Relaxed structures from a DFT study of these cases:
- an O vacancy with added F near the interface of SiO2 on the polar faces of GaN
- an O vacancy near the interface of SiO2 on the polar faces of GaN

They can include metastable forms and reference structures, such as a clean host or a free molecule. Learned potentials proposed many of the starting structures, and made any amorphous part.

A periodic cell (FGa79H6N75O72Si33, charge -4, net moment 1 μB), relaxed in r2SCAN:
266
Lattice="11.4786 0 0 -0.4415 11.4701 0 0.483 -0.349 25.1699" pbc="T T T"
N 2.297 8.87 0.365
N 8.464 7.224 0.462
N 9.386 4.203 0.643
N 5.414 8.037 0.632
N 4.603 11.136 0.55
N 6.257 4.896 0.693
N 3.23 5.747 0.664
N 0.121 6.497 0.673
N 1.893 0.487 0.8
N 7.207 1.945 0.848
N 1.016 3.491 0.811
N 10.717 9.59 0.782
N 7.729 10.38 0.789
N 10.321 1.211 0.867
N 4.119 2.739 0.925
Ga 8.022 5.455 1.248
Ga 1.887 7.083 1.24
Ga 10.261 7.76 1.236
Ga 4.068 9.37 1.19
Ga 3.727 0.899 1.336
Ga 11.125 4.76 1.347
Ga 5.006 6.224 1.342
Ga 7.203 8.57 1.307
Ga 1.039 10.109 1.304
Ga 6.764 0.136 1.367
Ga 8.982 2.457 1.415
Ga 2.772 4.016 1.418
Ga 0.571 1.728 1.482
Ga 5.89 3.204 1.499
Ga 9.46 10.908 1.473
N 8.072 5.51 3.224
N 1.906 7.063 3.208
N 10.26 7.796 3.21
N 7.2 8.557 3.246
N 4.098 9.337 3.175
N 6.764 0.146 3.311
N 3.69 0.912 3.295
N 2.78 3.997 3.34
N 11.154 4.742 3.291
N 4.999 6.27 3.272
N 1.028 10.094 3.251
N 0.593 1.701 3.388
N 8.965 2.459 3.352
N 5.886 3.21 3.403
N 9.425 10.867 3.384
Ga 3.227 5.796 3.935
Ga 0.131 6.545 3.894
Ga 8.519 7.277 3.922
Ga 5.42 8.068 3.903
Ga 2.358 8.83 3.909
Ga 10.749 9.559 3.94
Ga 4.555 11.094 3.94
Ga 1.925 0.399 3.953
Ga 10.299 1.191 4.011
Ga 7.21 1.923 4.004
Ga 4.103 2.698 3.989
Ga 1.012 3.496 3.99
Ga 9.387 4.255 3.963
Ga 6.329 5.017 3.972
Ga 7.643 10.334 3.964
N 1.915 0.404 5.89
N 10.306 1.18 5.94
N 7.209 1.934 5.932
N 4.114 2.705 5.926
N 1.017 3.478 5.914
N 9.391 4.245 5.908
N 6.328 5.013 5.913
N 3.247 5.784 5.872
N 0.142 6.539 5.855
N 8.527 7.281 5.879
N 5.441 8.056 5.86
N 2.368 8.834 5.86
N 10.758 9.574 5.885
N 7.65 10.338 5.907
N 4.563 11.103 5.888
Ga 3.675 0.905 6.549
Ga 2.785 4.008 6.533
Ga 11.166 4.755 6.533
Ga 1.917 7.052 6.511
Ga 10.289 7.803 6.54
Ga 7.199 8.551 6.55
Ga 9.428 10.849 6.546
Ga 6.765 0.148 6.561
Ga 0.606 1.682 6.57
Ga 8.975 2.451 6.574
Ga 5.892 3.228 6.568
Ga 8.079 5.514 6.599
Ga 5.005 6.287 6.572
Ga 4.132 9.321 6.556
Ga 1.043 10.096 6.552
N 1.93 7.051 8.44
N 6.774 0.164 8.497
N 3.676 0.913 8.483
N 0.624 1.68 8.508
N 8.98 2.437 8.504
N 5.899 3.236 8.513
N 2.777 4.021 8.453
N 11.161 4.745 8.464
N 5.017 6.281 8.525
N 10.279 7.814 8.496
N 7.202 8.546 8.495
N 4.15 9.321 8.501
N 1.055 10.111 8.499
N 9.443 10.848 8.481
N 8.068 5.5 8.566
Ga 10.33 1.165 9.148
Ga 4.093 2.731 9.053
Ga 1.026 3.486 9.136
Ga 0.17 6.532 9.059
Ga 7.666 10.339 9.115
Ga 4.562 11.114 9.149
Ga 1.934 0.412 9.219
Ga 7.216 1.947 9.171
Ga 9.417 4.209 9.167
Ga 3.241 5.785 9.163
Ga 8.511 7.292 9.183
Ga 5.455 8.05 9.24
Ga 2.378 8.818 9.153
Ga 10.778 9.603 9.15
Ga 6.292 5.001 9.261
N 4.052 2.773 10.937
N 0.172 6.543 10.967
N 7.662 10.327 11.014
N 10.358 1.143 11.051
N 7.215 1.957 11.134
N 1.009 3.522 11.055
N 9.414 4.169 11.1
N 3.254 5.796 11.077
N 2.396 8.801 11.057
N 10.826 9.581 11.133
N 4.566 11.155 11.084
N 1.982 0.413 11.222
N 8.528 7.277 11.192
N 5.49 8.03 11.202
N 6.265 4.964 11.292
Ga 10.341 7.785 11.495
Ga 6.797 0.134 11.665
Ga 3.774 1.032 11.675
Ga 5.775 3.114 11.73
Ga 2.762 4.029 11.745
Ga 11.178 4.79 11.662
Ga 9.032 2.358 11.769
Ga 8.092 5.432 11.78
Ga 1.918 7.043 11.779
Ga 1.142 10.056 11.826
Ga 9.425 10.84 11.789
Ga 0.608 1.738 11.872
Ga 4.929 6.299 11.944
Ga 7.228 8.625 11.852
Ga 4.128 9.349 11.88
O 4.896 2.082 13.221
H 2.763 3.997 13.273
H 1.771 6.916 13.291
O 11.034 5.401 13.384
O 6.765 -0.007 13.454
O 9.194 1.913 13.558
O 8.356 5.234 13.558
O 1.36 9.695 13.615
O 7.331 8.977 13.664
O 4.715 6.339 13.805
F 11.163 0.142 14.076
Si 9.754 5.384 14.33
Si 7.024 10.384 14.401
Si 9.807 0.847 14.579
Si 4.912 2.428 14.809
Si 2.292 9.477 14.885
O 6.051 3.601 14.961
O 3.085 8.07 15.018
O 3.4 10.675 14.971
O 8.385 11.097 15.024
Si 3.843 6.648 15.119
O 9.676 6.761 15.249
O 3.444 2.918 15.312
O 9.9 4.201 15.416
O 2.708 5.476 15.369
O 5.966 10.207 15.65
O 5.332 1.191 15.762
O 10.375 1.638 15.885
O 0.873 3.464 15.877
Si 2.413 3.993 15.944
Si 4.631 11.067 15.941
O 7.373 5.782 16.042
Si 10.793 3.16 16.23
Si 6.776 4.266 16.241
O 1.411 9.577 16.244
Si 8.554 6.875 16.393
O 4.722 6.735 16.543
O 8.178 8.453 16.633
O 7.841 3.229 16.878
O 10.403 9.931 16.887
O 5.617 4.431 17.374
O 2.688 4.053 17.525
Si 0.416 9.62 17.469
Si 8.919 9.636 17.471
O 4.169 10.778 17.474
O 7.969 10.928 17.742
O 10.31 3.324 17.802
Si 5.23 5.929 17.864
O 9.088 6.403 17.863
Si 8.739 3.175 18.232
O 0.444 8.197 18.281
O 0.88 10.815 18.491
O 6.556 6.471 18.685
Si 2.719 4.849 18.903
Si 4.773 -0.173 18.988
O 8.466 1.78 18.995
O 4.037 5.801 18.954
O 9.275 9.158 18.995
Si 7.9 0.269 19.065
O 1.416 5.797 19.084
Si 8.08 5.987 19.067
O 6.31 0.258 19.202
O 3.896 1.183 19.198
O 8.237 4.374 19.22
Si 0.942 7.282 19.523
Si 1.117 -0.154 20.024
O 2.793 3.659 19.982
O 3.891 10.076 19.98
O 2.23 8 20.181
O 1.609 1.363 20.311
Si 3.072 2.097 20.266
Si 9.373 10.08 20.33
O 8.552 6.684 20.44
O 8.04 10.987 20.388
O 10.588 11.148 20.364
O 11.204 7.066 20.59
Si 2.772 9.345 20.906
O 1.518 10.366 21.017
Si 9.768 7.356 21.272
O 9.564 8.953 21.452
O 3.98 2.176 21.593
O 5.334 0.021 22.3
O 3.205 8.91 22.406
Si 4.84 1.472 22.756
O 9.66 6.748 22.785
O 5.733 8.96 23.329
O 6.068 2.239 23.485
O 9.807 2.242 23.545
O 4.918 4.46 23.451
O 11.066 4.604 23.471
O 2.335 5.074 23.493
O 1.092 7.67 23.453
O 8.366 4.398 23.556
O 6.987 6.578 23.601
O 7.794 -0.248 23.723
O 1.125 1.202 23.668
O 4.298 6.905 23.735
Si 2.269 8.714 23.748
O 8.34 8.655 23.761
O 1.657 10.232 23.803
Ga 5.605 10.695 23.756
O 9.917 10.677 23.758
O 3.689 1.078 23.889
Ga 6.609 4.005 23.935
Ga 0.763 5.911 23.904
Si 8.536 7.07 23.912
Si 9.8 3.778 23.997
Si 3.785 5.387 24.048
Si 5.744 7.571 24.042
Ga 10.865 0.911 24.084
Si 2.316 0.303 24.222
Si 8.457 10.187 24.198
H 11.146 9.357 24.935
H 7.663 1.563 24.993
H 1.509 3.089 24.958
H 4.667 2.415 25.08

A periodic cell (FGa79H6N75O72Si33, charge -3), relaxed in r2SCAN:
266
Lattice="11.4786 0 0 -0.4415 11.4701 0 0.483 -0.349 25.1699" pbc="T T T"
N 2.302 8.886 0.397
N 8.466 7.243 0.489
N 4.606 11.153 0.566
N 9.389 4.219 0.661
N 6.26 4.918 0.704
N 3.231 5.77 0.681
N 0.121 6.514 0.689
N 5.42 8.055 0.653
N 1.898 0.502 0.816
N 1.02 3.509 0.815
N 10.719 9.605 0.793
N 7.733 10.396 0.804
N 10.325 1.226 0.871
N 7.211 1.963 0.856
N 4.125 2.763 0.926
Ga 1.886 7.098 1.249
Ga 10.265 7.777 1.248
Ga 4.079 9.388 1.2
Ga 3.732 0.924 1.334
Ga 8.025 5.469 1.259
Ga 5.01 6.241 1.35
Ga 7.208 8.591 1.318
Ga 1.036 10.13 1.311
Ga 6.77 0.155 1.371
Ga 8.988 2.47 1.421
Ga 2.775 4.033 1.419
Ga 11.13 4.775 1.352
Ga 0.574 1.746 1.483
Ga 5.895 3.225 1.502
Ga 9.465 10.927 1.479
N 8.08 5.535 3.23
N 1.913 7.087 3.21
N 10.268 7.819 3.218
N 4.108 9.358 3.179
N 6.774 0.165 3.313
N 3.7 0.932 3.291
N 2.787 4.019 3.337
N 11.162 4.764 3.293
N 5.008 6.295 3.276
N 7.211 8.579 3.253
N 1.037 10.113 3.253
N 0.601 1.723 3.386
N 8.973 2.48 3.356
N 5.895 3.232 3.402
N 9.437 10.889 3.387
Ga 3.236 5.816 3.934
Ga 0.138 6.566 3.899
Ga 8.527 7.3 3.935
Ga 5.432 8.09 3.909
Ga 2.367 8.854 3.917
Ga 10.758 9.584 3.949
Ga 4.564 11.12 3.946
Ga 1.933 0.423 3.953
Ga 10.309 1.213 4.019
Ga 7.217 1.944 4.007
Ga 4.111 2.72 3.987
Ga 1.02 3.517 3.992
Ga 9.394 4.278 3.967
Ga 6.337 5.038 3.975
Ga 7.656 10.359 3.97
N 0.153 6.569 5.848
N 1.925 0.43 5.88
N 10.318 1.208 5.941
N 7.217 1.96 5.927
N 4.123 2.732 5.913
N 1.028 3.507 5.905
N 9.401 4.277 5.901
N 6.339 5.043 5.905
N 3.258 5.815 5.859
N 8.536 7.312 5.883
N 5.457 8.088 5.855
N 2.379 8.863 5.854
N 10.771 9.602 5.886
N 7.667 10.366 5.904
N 4.576 11.129 5.883
Ga 2.796 4.037 6.534
Ga 11.18 4.781 6.536
Ga 1.93 7.08 6.514
Ga 10.302 7.83 6.546
Ga 6.78 0.173 6.567
Ga 3.683 0.932 6.553
Ga 0.625 1.712 6.578
Ga 8.984 2.483 6.572
Ga 5.899 3.257 6.565
Ga 8.087 5.543 6.604
Ga 5.016 6.316 6.573
Ga 7.212 8.586 6.566
Ga 4.143 9.349 6.564
Ga 1.058 10.128 6.562
Ga 9.443 10.878 6.561
N 2.797 4.053 8.438
N 1.948 7.081 8.427
N 6.799 0.183 8.494
N 3.687 0.941 8.468
N 0.647 1.717 8.5
N 8.989 2.481 8.489
N 5.911 3.269 8.496
N 11.177 4.776 8.453
N 5.035 6.317 8.509
N 10.297 7.841 8.494
N 7.222 8.594 8.507
N 4.165 9.345 8.491
N 1.074 10.142 8.497
N 9.468 10.882 8.496
N 8.079 5.54 8.558
Ga 4.104 2.757 9.05
Ga 10.357 1.234 9.143
Ga 0.196 6.556 9.059
Ga 10.813 9.622 9.141
Ga 7.687 10.379 9.139
Ga 7.221 1.977 9.16
Ga 1.051 3.516 9.163
Ga 9.433 4.251 9.161
Ga 3.26 5.815 9.161
Ga 8.522 7.326 9.191
Ga 2.397 8.847 9.173
Ga 4.57 11.141 9.153
Ga 1.949 0.45 9.263
Ga 6.299 5.034 9.262
Ga 5.466 8.083 9.26
N 4.059 2.801 10.922
N 10.353 1.221 11.034
N 0.194 6.578 10.956
N 7.208 1.993 11.104
N 1.044 3.579 11.051
N 9.428 4.216 11.086
N 3.287 5.839 11.062
N 2.404 8.821 11.058
N 7.734 10.379 11.078
N 4.598 11.185 11.055
N 2.007 0.431 11.224
N 8.552 7.314 11.191
N 5.527 8.066 11.203
N 10.836 9.614 11.155
N 6.277 4.993 11.277
Ga 10.367 7.799 11.48
Ga 9.514 10.937 11.527
Ga 6.791 0.181 11.671
Ga 3.79 1.046 11.67
Ga 9.019 2.414 11.726
Ga 5.771 3.142 11.712
Ga 2.782 4.07 11.735
Ga 11.213 4.812 11.657
Ga 8.099 5.464 11.771
Ga 1.948 7.075 11.779
Ga 1.202 10.097 11.85
Ga 4.946 6.345 11.949
Ga 7.242 8.646 11.87
Ga 4.144 9.395 12.022
Ga 0.676 1.835 12.213
O 4.903 2.051 13.187
H 2.868 4.061 13.26
H 1.79 6.893 13.283
O 6.687 -0.069 13.441
O 11.016 5.48 13.351
O 8.921 1.871 13.494
O 8.344 5.264 13.548
F 10.026 11.228 13.516
O 1.273 9.65 13.638
O 7.425 9.002 13.673
O 4.743 6.356 13.809
Si 9.753 5.357 14.309
Si 6.919 10.343 14.425
Si 9.581 0.815 14.469
Si 4.919 2.377 14.78
O 6.064 3.546 14.926
Si 2.235 9.43 14.897
O 3.276 10.681 15.03
Si 3.864 6.638 15.127
O 3.076 8.049 15.053
O 8.187 11.159 15.124
O 3.466 2.883 15.293
O 9.906 4.069 15.277
O 9.705 6.678 15.299
O 2.742 5.449 15.362
O 10.541 1.498 15.572
O 5.834 10.096 15.623
O 5.327 1.133 15.733
O 0.903 3.43 15.798
Si 2.436 3.961 15.913
Si 4.551 11.027 15.951
Si 10.839 3.033 16.056
O 7.403 5.693 16.062
Si 6.78 4.184 16.221
O 1.336 9.483 16.252
Si 8.563 6.8 16.418
O 4.755 6.688 16.552
O 8.153 8.371 16.637
O 7.838 3.119 16.826
O 10.349 9.886 16.923
O 5.618 4.349 17.351
O 2.664 4.007 17.504
Si 0.371 9.576 17.492
Si 8.87 9.55 17.498
O 4.144 10.764 17.502
O 10.326 3.098 17.628
O 7.884 10.812 17.77
Si 5.248 5.848 17.859
O 9.119 6.359 17.885
Si 8.776 3.048 18.149
O 0.41 8.178 18.345
O 0.852 10.789 18.49
O 6.586 6.341 18.705
Si 2.707 4.803 18.881
O 4.046 5.724 18.943
Si 4.751 -0.196 19.014
O 8.49 1.681 18.958
O 9.228 9.07 19.019
Si 7.87 0.196 19.081
O 1.418 5.77 19.072
Si 8.121 5.876 19.069
O 6.283 0.243 19.245
O 3.866 1.151 19.231
O 8.339 4.264 19.151
Si 0.943 7.239 19.551
Si 1.088 -0.203 20.03
O 2.742 3.619 19.972
O 3.878 10.048 20.007
O 2.238 7.946 20.217
O 1.576 1.312 20.345
Si 3.03 2.066 20.282
Si 9.343 10.008 20.341
O 8.014 10.921 20.409
O 10.56 11.074 20.371
O 8.584 6.544 20.467
O 11.224 7.004 20.642
Si 2.758 9.31 20.918
O 1.488 10.31 21.021
Si 9.77 7.283 21.286
O 9.534 8.878 21.462
O 3.938 2.176 21.614
O 5.335 0.038 22.311
O 3.201 8.909 22.431
Si 4.829 1.487 22.76
O 9.665 6.728 22.827
O 5.735 8.981 23.358
O 6.056 2.259 23.493
O 4.918 4.482 23.474
O 11.078 4.598 23.498
O 2.334 5.095 23.517
O 1.085 7.686 23.497
O 9.798 2.248 23.572
O 8.367 4.407 23.581
O 6.989 6.59 23.628
O 1.13 1.216 23.689
O 7.797 -0.229 23.75
O 4.3 6.928 23.762
Si 2.268 8.726 23.768
O 8.34 8.665 23.786
O 1.657 10.241 23.83
Ga 5.608 10.719 23.761
O 9.92 10.683 23.77
O 3.7 1.079 23.915
Ga 6.608 4.02 23.939
Ga 0.757 5.924 23.911
Si 8.538 7.081 23.933
Si 9.8 3.786 24.014
Ga 10.869 0.918 24.084
Si 3.785 5.41 24.064
Si 5.749 7.589 24.06
Si 2.32 0.314 24.236
Si 8.459 10.199 24.21
H 11.147 9.369 24.947
H 7.672 1.579 25
H 1.509 3.109 24.962
H 4.677 2.437 25.082

A periodic cell (FGa79H6N75O72Si33, net moment 1 μB), relaxed in r2SCAN:
266
Lattice="11.4786 0 0 -0.4415 11.4701 0 0.483 -0.349 25.1699" pbc="T T T"
N 2.31 8.869 0.43
N 8.467 7.222 0.513
N 4.607 11.138 0.6
N 9.393 4.202 0.697
N 6.261 4.902 0.739
N 3.234 5.755 0.714
N 0.126 6.499 0.718
N 5.421 8.037 0.684
N 1.9 0.482 0.846
N 1.022 3.489 0.846
N 10.72 9.585 0.824
N 7.733 10.379 0.843
N 10.327 1.207 0.903
N 7.212 1.946 0.892
N 4.127 2.744 0.961
Ga 4.082 9.372 1.213
Ga 3.731 0.905 1.347
Ga 8.027 5.451 1.268
Ga 1.891 7.084 1.261
Ga 10.265 7.757 1.255
Ga 7.21 8.573 1.327
Ga 1.04 10.111 1.319
Ga 6.77 0.136 1.387
Ga 8.991 2.451 1.437
Ga 2.777 4.016 1.433
Ga 11.133 4.758 1.364
Ga 5.011 6.225 1.366
Ga 0.575 1.725 1.499
Ga 5.897 3.208 1.522
Ga 9.467 10.91 1.496
N 1.916 7.07 3.241
N 10.268 7.8 3.244
N 4.109 9.34 3.213
N 6.774 0.143 3.348
N 3.697 0.911 3.326
N 11.164 4.743 3.321
N 8.08 5.514 3.256
N 5.009 6.277 3.306
N 7.21 8.559 3.279
N 1.038 10.092 3.279
N 0.6 1.699 3.418
N 8.974 2.456 3.387
N 5.894 3.21 3.435
N 2.786 3.999 3.365
N 9.437 10.868 3.418
Ga 3.236 5.795 3.937
Ga 0.139 6.545 3.898
Ga 8.526 7.279 3.936
Ga 5.433 8.072 3.916
Ga 2.367 8.838 3.925
Ga 1.93 0.399 3.963
Ga 10.309 1.191 4.03
Ga 7.217 1.922 4.015
Ga 4.108 2.7 3.994
Ga 1.019 3.494 3.996
Ga 9.394 4.256 3.97
Ga 6.337 5.018 3.979
Ga 10.76 9.564 3.952
Ga 7.659 10.337 3.977
Ga 4.564 11.101 3.955
N 1.92 0.403 5.914
N 4.115 2.712 5.939
N 1.026 3.481 5.927
N 9.396 4.253 5.922
N 6.336 5.02 5.926
N 3.259 5.79 5.881
N 0.153 6.545 5.868
N 8.532 7.289 5.9
N 5.455 8.07 5.887
N 2.377 8.849 5.885
N 10.77 9.581 5.909
N 7.669 10.341 5.936
N 4.574 11.108 5.918
N 10.316 1.18 5.975
N 7.216 1.935 5.954
Ga 3.679 0.914 6.546
Ga 2.789 4.016 6.532
Ga 11.174 4.756 6.523
Ga 1.933 7.059 6.497
Ga 10.297 7.809 6.532
Ga 6.783 0.148 6.564
Ga 0.621 1.691 6.576
Ga 8.981 2.46 6.571
Ga 5.894 3.233 6.555
Ga 8.085 5.521 6.599
Ga 5.015 6.292 6.562
Ga 7.217 8.561 6.565
Ga 4.141 9.328 6.564
Ga 1.046 10.102 6.572
Ga 9.446 10.848 6.57
N 1.961 7.066 8.425
N 6.797 0.155 8.518
N 3.676 0.923 8.489
N 0.645 1.693 8.529
N 8.984 2.446 8.512
N 5.898 3.239 8.503
N 2.78 4.037 8.461
N 11.17 4.745 8.459
N 5.034 6.29 8.524
N 10.292 7.814 8.486
N 7.232 8.564 8.532
N 4.164 9.328 8.538
N 1.053 10.111 8.546
N 9.47 10.843 8.536
N 8.075 5.516 8.569
Ga 4.093 2.745 9.046
Ga 0.192 6.542 9
Ga 10.347 1.194 9.117
Ga 7.209 1.955 9.146
Ga 1.035 3.505 9.143
Ga 9.42 4.228 9.146
Ga 2.372 8.814 9.137
Ga 4.573 11.152 9.108
Ga 1.945 0.422 9.24
Ga 6.299 4.998 9.239
Ga 3.257 5.795 9.156
Ga 8.547 7.295 9.202
Ga 5.493 8.04 9.204
Ga 10.791 9.552 9.19
Ga 7.687 10.35 9.152
N 4.04 2.78 10.928
N 0.252 6.566 10.869
N 10.366 1.179 11.046
N 7.181 1.957 11.102
N 1 3.552 11.094
N 9.411 4.195 11.094
N 3.281 5.812 11.073
N 2.416 8.82 11.092
N 7.736 10.363 11.106
N 4.572 11.174 11.074
N 8.545 7.278 11.188
N 5.519 8.065 11.231
N 10.822 9.503 11.238
N 1.986 0.422 11.262
N 6.252 4.971 11.257
Ga 4.173 9.371 11.471
Ga 11.169 4.869 11.595
Ga 9.524 10.867 11.558
Ga 6.811 0.165 11.716
Ga 3.781 1.065 11.723
Ga 8.988 2.401 11.703
Ga 5.761 3.128 11.715
Ga 10.381 7.616 11.68
Ga 2.78 4.049 11.752
Ga 8.058 5.447 11.764
Ga 1.936 7.02 11.775
Ga 0.618 1.771 11.873
Ga 7.292 8.614 11.899
Ga 1.138 10.065 11.885
Ga 4.943 6.288 11.964
O 10.665 6.021 13.076
O 4.896 2.008 13.184
H 2.812 3.987 13.276
H 1.726 6.902 13.279
O 8.834 1.817 13.435
O 6.083 11.156 13.414
F 10.527 -0.165 13.509
O 8.199 5.28 13.555
O 1.337 9.693 13.649
O 7.437 8.911 13.707
O 4.757 6.4 13.792
Si 9.624 5.535 14.241
Si 9.543 0.829 14.447
Si 6.905 10.25 14.454
Si 4.934 2.37 14.79
O 6.039 3.58 14.867
O 10.117 4.167 14.936
Si 2.261 9.456 14.937
O 3.084 8.058 14.957
O 3.371 10.654 14.957
O 8.165 11.145 15.042
Si 3.874 6.651 15.125
O 3.486 2.864 15.31
O 2.776 5.437 15.31
O 9.624 6.757 15.305
O 10.504 1.591 15.479
O 5.394 1.121 15.704
O 0.951 3.411 15.687
O 5.86 10.054 15.685
Si 10.861 3.132 15.925
Si 2.461 3.966 15.915
O 7.343 5.782 16.025
Si 4.588 11.025 15.968
Si 6.744 4.26 16.162
O 1.398 9.537 16.288
Si 8.49 6.882 16.439
O 4.735 6.734 16.541
O 8.123 8.456 16.645
O 7.867 3.23 16.698
O 10.385 9.879 16.878
O 5.586 4.389 17.293
O 10.31 3.282 17.46
O 2.6 4.054 17.502
Si 0.387 9.588 17.516
Si 8.909 9.601 17.5
O 4.11 10.802 17.492
O 7.951 10.887 17.713
Si 5.225 5.878 17.854
O 9.078 6.423 17.875
Si 8.78 3.14 18.046
O 0.431 8.168 18.315
O 0.828 10.795 18.525
O 6.56 6.369 18.688
O 8.526 1.753 18.82
Si 2.685 4.826 18.902
O 4.02 5.754 18.919
Si 4.775 -0.176 19.019
Si 7.907 0.271 19.014
O 9.274 9.143 19.017
O 8.321 4.306 19.085
O 1.399 5.784 19.132
Si 8.096 5.917 19.066
O 6.316 0.282 19.157
O 3.889 1.16 19.265
Si 0.937 7.272 19.571
O 2.78 3.632 19.969
O 3.935 10.05 20.002
Si 1.108 -0.175 20.07
O 2.232 7.995 20.214
O 1.577 1.352 20.341
Si 3.043 2.081 20.306
Si 9.343 10.064 20.36
O 8.047 11.026 20.357
O 8.565 6.565 20.463
O 10.596 11.08 20.46
O 11.196 7.093 20.644
Si 2.798 9.337 20.925
O 1.566 10.379 21.045
Si 9.735 7.326 21.292
O 9.433 8.911 21.473
O 3.929 2.186 21.654
O 5.342 0.044 22.323
O 3.219 8.907 22.439
Si 4.827 1.487 22.788
O 9.651 6.74 22.824
O 5.726 8.974 23.398
O 6.051 2.25 23.54
O 4.927 4.482 23.5
O 11.073 4.596 23.534
O 1.107 7.664 23.518
O 9.79 2.234 23.614
O 8.372 4.415 23.628
O 2.335 5.061 23.557
O 1.131 1.198 23.724
O 6.978 6.572 23.654
O 7.799 -0.239 23.793
O 4.284 6.924 23.799
O 8.324 8.644 23.837
Si 2.289 8.707 23.774
Ga 5.61 10.717 23.77
O 9.923 10.658 23.814
O 3.708 1.056 23.949
Ga 0.766 5.909 23.927
Si 8.531 7.058 23.947
O 1.666 10.216 23.864
Si 9.802 3.774 24.042
Ga 6.611 4.011 23.958
Ga 10.867 0.899 24.099
Si 3.786 5.396 24.087
Si 5.742 7.575 24.083
Si 8.457 10.18 24.241
Si 2.324 0.293 24.257
H 7.67 1.563 25.036
H 1.513 3.088 24.992
H 11.147 9.355 24.977
H 4.688 2.417 25.116
